Relaxed crystal structures

MgTiN2 (R-3m), no spin, relaxed in r2SCAN:
{"group": "R-3m", "cell": {"a": 3.01, "c": 14.938}, "sites": [["Mg", "3a", 0, 0, 0], ["Ti", "3b", 0, 0, 0.5], ["N", "6c", 0, 0, 0.2431]]}

BaMg2N2 (P-3m1), no spin, relaxed in r2SCAN:
{"group": "P-3m1", "cell": {"a": 3.679, "c": 6.702}, "sites": [["Ba", "1a", 0, 0, 0], ["Mg", "2d", "1/3", "2/3", 0.3775], ["N", "2d", "1/3", "2/3", 0.7057]]}
